Relaxed structures: C2/m Ga2O3(100) on Cmcm Sr3Sn2O7(100)

2 cells of Ga2O3(100) on 1 of Sr3Sn2O7(100), with [001] along [001]; the film is strained by −1.7% and −4.7% in the plane and +3.9% along its normal. The learned potential PET-MAD placed the film on the substrate, for up to three pairs of terminations. DFT then relaxed up to 6 Å on each side of the interface, with the rest of the substrate held and the rest of the film rigid, and the same atoms of each slab alone.

The interface (32 Ga, 76 O, 8 Sn and 12 Sr atoms), relaxed in r2SCAN+rVV10:
128
Lattice="5.7091 0 0 0 5.7909 0 0 0 57.6" pbc="T T F"
O 1.438 1.78 7.145
O 4.27 4.007 7.145
Sr 4.271 1.554 7.365
Sr 1.43 4.234 7.366
O 5.701 0.005 8.889
O 2.845 5.782 8.902
Sn 1.426 1.437 9.143
Sn 4.282 4.35 9.144
O 0.005 2.9 9.453
O 2.86 2.887 9.461
O 1.421 1.052 11.163
Sr 4.281 1.466 11.174
Sr 1.431 4.325 11.172
O 4.282 4.738 11.162
O 0 2.896 12.883
O 2.854 2.896 12.883
Sn 1.427 1.442 13.179
Sn 4.282 4.349 13.179
O 0 0 13.421
O 2.854 0 13.421
Sr 4.282 1.51 14.994
Sr 1.427 4.281 14.994
O 1.427 1.758 15.206
O 4.282 4.033 15.206
O 4.282 1.137 17.378
O 1.427 4.654 17.378
Sr 1.427 1.386 17.589
Sr 4.282 4.405 17.589
O 0 2.896 19.162
O 2.854 2.896 19.162
Sn 4.282 1.453 19.404
Sn 1.427 4.338 19.404
O 0 0 19.7
O 2.854 0 19.7
Sr 1.487 1.45 21.396
O 4.219 1.826 21.433
O 1.356 3.963 21.414
Sr 4.352 4.359 21.429
O 0.208 0.22 23.158
O 3.018 5.569 23.181
Sn 4.218 1.469 23.44
Sn 1.393 4.352 23.439
O 2.571 2.698 23.663
O 5.449 3.175 23.684
Sr 1.126 1.416 25.246
O 4.373 1.12 25.363
Sr 4.123 4.45 25.391
O 1.508 4.676 25.562
Ga 1.54 4.603 27.512
O 0.311 0.317 27.717
O 2.854 0.273 27.741
O 0.29 3.098 27.659
O 2.89 3.142 27.673
Ga 1.631 1.718 28.173
Ga 4.444 0.27 28.703
Ga 4.453 3.155 28.716
O 4.431 1.712 29.824
O 1.55 4.587 29.811
O 4.459 4.608 29.81
O 1.535 1.716 29.981
Ga 1.576 0.192 30.96
Ga 1.579 3.217 30.991
Ga 4.358 1.704 31.801
Ga 4.369 4.603 31.795
O 3.138 0.252 31.893
O 3.145 3.16 31.908
O 0.029 0.254 31.987
O 0.025 3.156 31.995
O 4.569 1.715 33.859
O 4.569 4.611 33.859
Ga 0.249 0.246 34.042
O 1.481 1.692 33.955
Ga 0.249 3.142 34.042
O 1.481 4.588 33.955
Ga 3.035 1.707 34.91
Ga 3.035 4.602 34.91
O 0.113 0.252 35.998
O 3.063 0.259 36.017
O 0.113 3.148 35.998
O 3.063 3.155 36.017
Ga 0.14 1.7 37.104
Ga 0.14 4.596 37.104
Ga 2.928 0.266 37.973
Ga 2.928 3.161 37.973
O 1.695 1.715 38.058
O 1.695 4.611 38.058
O 4.317 1.693 38.156
O 4.317 4.589 38.156
O 3.136 0.267 40.029
O 3.136 3.163 40.029
O 0.048 0.244 40.126
O 0.048 3.14 40.126
Ga 4.525 1.694 40.212
Ga 4.525 4.589 40.212
Ga 1.603 0.259 41.081
Ga 1.603 3.155 41.081
O 1.63 1.707 42.187
O 4.389 1.7 42.168
O 1.63 4.602 42.187
O 4.389 4.595 42.168
Ga 4.416 0.252 43.274
Ga 4.416 3.148 43.274
Ga 1.495 1.714 44.143
Ga 1.495 4.609 44.143
O 0.262 0.268 44.228
O 0.262 3.163 44.228
O 2.884 0.245 44.327
O 2.884 3.141 44.327
O 1.713 1.702 46.187
O 1.713 4.597 46.187
O 4.303 1.7 46.259
O 4.303 4.596 46.259
Ga 3.083 0.253 46.406
Ga 3.083 3.148 46.406
Ga 0.156 1.701 47.172
Ga 0.156 4.596 47.172
O 0.189 0.253 48.259
O 0.189 3.148 48.259
O 2.998 0.251 48.375
O 2.998 3.146 48.375
Ga 3.004 1.699 49.504
Ga 3.004 4.594 49.504
Ga 0.159 0.253 50.162
Ga 0.159 3.148 50.162
O 4.602 1.7 50.44
O 4.602 4.596 50.44
O 1.417 1.7 50.46
O 1.417 4.596 50.46

The strained slab of C2/m Ga2O3(100) alone (32 Ga and 48 O atoms), relaxed in r2SCAN+rVV10:
80
Lattice="5.7091 0 0 0 5.7909 0 0 0 35.84" pbc="T T F"
O 0.315 0.262 6.561
O 2.841 0.262 6.583
O 0.315 3.157 6.561
O 2.841 3.157 6.583
Ga 1.576 1.709 6.844
Ga 1.576 4.605 6.844
Ga 4.439 0.262 7.518
Ga 4.439 3.157 7.518
O 4.449 1.71 8.645
O 4.448 4.604 8.645
O 1.548 1.71 8.746
O 1.549 4.606 8.746
Ga 1.582 0.263 9.832
Ga 1.582 3.158 9.831
Ga 4.366 1.709 10.613
Ga 4.366 4.605 10.613
O 3.144 0.262 10.745
O 3.144 3.158 10.745
O 0.028 0.261 10.822
O 0.028 3.156 10.822
O 4.567 1.718 12.687
O 4.567 4.613 12.687
O 1.478 1.695 12.783
O 1.478 4.59 12.783
Ga 0.246 0.249 12.869
Ga 0.246 3.144 12.869
Ga 3.033 1.71 13.738
Ga 3.033 4.605 13.738
O 0.111 0.255 14.825
O 3.061 0.262 14.844
O 0.111 3.15 14.825
O 3.061 3.157 14.844
Ga 0.137 1.703 15.931
Ga 0.137 4.598 15.931
Ga 2.926 0.268 16.8
Ga 2.926 3.164 16.8
O 1.692 1.718 16.886
O 1.692 4.614 16.886
O 4.314 1.696 16.984
O 4.314 4.591 16.984
O 3.134 0.27 18.857
O 3.134 3.165 18.857
O 0.045 0.247 18.953
Ga 4.522 1.696 19.04
O 0.045 3.143 18.953
Ga 4.522 4.592 19.04
Ga 1.6 0.262 19.908
Ga 1.6 3.157 19.908
O 1.628 1.71 21.015
O 4.387 1.702 20.995
O 1.628 4.605 21.015
O 4.387 4.598 20.995
Ga 4.413 0.255 22.102
Ga 4.413 3.15 22.102
Ga 1.493 1.716 22.97
Ga 1.493 4.612 22.97
O 0.259 0.27 23.056
O 0.259 3.166 23.056
O 2.881 0.248 23.154
O 2.881 3.144 23.154
O 1.71 1.704 25.014
O 1.71 4.6 25.014
O 4.3 1.703 25.086
O 4.3 4.598 25.086
Ga 3.08 0.256 25.234
Ga 3.08 3.151 25.234
Ga 0.154 1.703 25.999
Ga 0.154 4.599 25.999
O 0.187 0.255 27.086
O 0.187 3.151 27.086
O 2.996 0.253 27.202
O 2.996 3.149 27.202
Ga 3.001 1.701 28.331
Ga 3.001 4.597 28.331
Ga 0.156 0.255 28.989
Ga 0.156 3.151 28.989
O 1.415 1.703 29.287
O 4.6 1.703 29.267
O 1.415 4.598 29.287
O 4.6 4.598 29.267
